Relaxed structures from a DFT study of the Σ19 (331)[1-10] symmetric tilt grain boundary in fcc Rh

They can include metastable forms and reference structures, such as a clean host or a free molecule. Learned potentials proposed many of the starting structures, and made any amorphous part.

One form of the boundary (Rh56), relaxed in r2SCAN:
{"group": "Pbam", "cell": {"a": 11.714, "b": 24.95, "c": 2.687}, "sites": [["Rh", "2a", 0, 0, 0], ["Rh", "2d", 0, 0.5, 0.5], ["Rh", "4g", 0.0518, 0.8958, 0], ["Rh", "4g", 0.0832, 0.3249, 0], ["Rh", "4g", 0.1073, 0.7934, 0], ["Rh", "4g", 0.1323, 0.4315, 0], ["Rh", "4g", 0.1838, 0.5355, 0], ["Rh", "4g", 0.2381, 0.6417, 0], ["Rh", "4h", 0.0516, 0.6047, 0.5], ["Rh", "4h", 0.0758, 0.1754, 0.5], ["Rh", "4h", 0.0966, 0.7059, 0.5], ["Rh", "4h", 0.1327, 0.071, 0.5], ["Rh", "4h", 0.1832, 0.9664, 0.5], ["Rh", "4h", 0.2052, 0.255, 0.5], ["Rh", "4h", 0.2371, 0.8622, 0.5]]}

One form of the boundary (Rh26), relaxed in r2SCAN:
{"group": "Cmcm", "cell": {"a": 2.687, "b": 11.714, "c": 23.375}, "sites": [["Rh", "4c", 0, 0.4488, 0.75], ["Rh", "8f", 0, 0.0261, 0.5555], ["Rh", "8f", 0, 0.0781, 0.6713], ["Rh", "8f", 0, 0.2343, 0.1994], ["Rh", "8f", 0, 0.2923, 0.0925], ["Rh", "8f", 0, 0.3413, 0.5195], ["Rh", "8f", 0, 0.3968, 0.63]]}

One form of the boundary (Rh28), relaxed in r2SCAN:
{"group": "Cmc2_1", "cell": {"a": 2.687, "b": 11.714, "c": 24.983}, "sites": [["Rh", "4a", 0, 0.0057, 0.88], ["Rh", "4a", 0, 0.0453, 0.2741], ["Rh", "4a", 0, 0.0603, 0.9842], ["Rh", "4a", 0, 0.1111, 0.0883], ["Rh", "4a", 0, 0.1556, 0.7244], ["Rh", "4a", 0, 0.1654, 0.1925], ["Rh", "4a", 0, 0.2046, 0.6226], ["Rh", "4a", 0, 0.2569, 0.5181], ["Rh", "4a", 0, 0.3077, 0.4135], ["Rh", "4a", 0, 0.3249, 0.842], ["Rh", "4a", 0, 0.3612, 0.3118], ["Rh", "4a", 0, 0.3758, 0.9491], ["Rh", "4a", 0, 0.4272, 0.0531], ["Rh", "4a", 0, 0.4811, 0.1584]]}

The cleaved cell (Rh28, net moment 1.1 μB), relaxed in r2SCAN:
28
Lattice="2.6874 0 0 -1.3437 5.8571 0 0 0 37.9827" pbc="T T F"
Rh -0.004 0.492 7.207
Rh -0.004 4.241 8.001
Rh 1.339 2.112 8.782
Rh 1.339 5.775 9.713
Rh -0.004 3.584 10.571
Rh 1.339 1.44 11.436
Rh 1.339 5.156 12.299
Rh -0.004 3.016 13.163
Rh 1.339 0.851 14.046
Rh 1.339 4.555 14.926
Rh -0.004 2.4 15.77
Rh 1.339 0.221 16.668
Rh 1.339 3.916 17.534
Rh -0.004 1.819 18.325
Rh 1.339 5.32 19.569
Rh 1.339 1.629 20.509
Rh -0.004 3.811 21.277
Rh -0.004 0.081 22.221
Rh 1.339 2.26 23.053
Rh -0.004 4.408 23.944
Rh -0.004 0.727 24.821
Rh 1.339 2.865 25.694
Rh -0.004 5.008 26.545
Rh -0.004 1.293 27.411
Rh 1.339 3.486 28.278
Rh -0.004 5.681 29.198
Rh -0.004 1.95 29.985
Rh 1.339 4.066 30.776

The cleaved cell (Rh28, net moment 1.7 μB), relaxed in r2SCAN:
28
Lattice="2.6874 0 0 -1.3437 5.8571 0 0 0 37.9827" pbc="T T F"
Rh -0.004 1.227 7.21
Rh -0.004 4.972 7.999
Rh 1.339 2.847 8.779
Rh -0.004 0.646 9.708
Rh -0.004 4.315 10.577
Rh 1.339 2.173 11.433
Rh -0.004 0.034 12.297
Rh -0.004 3.741 13.171
Rh 1.339 1.568 14.047
Rh 1.339 5.267 14.935
Rh -0.004 3.113 15.779
Rh 1.339 0.959 16.663
Rh 1.339 4.66 17.539
Rh -0.004 2.5 18.394
Rh 1.339 0.323 19.3
Rh 1.339 4.022 20.14
Rh -0.004 1.929 20.939
Rh 1.339 5.433 22.185
Rh 1.339 1.737 23.119
Rh -0.004 3.919 23.89
Rh -0.004 0.19 24.833
Rh 1.339 2.365 25.677
Rh -0.004 4.49 26.552
Rh -0.004 0.786 27.414
Rh 1.339 2.96 28.274
Rh -0.004 5.156 29.185
Rh -0.004 1.427 29.986
Rh 1.339 3.545 30.773
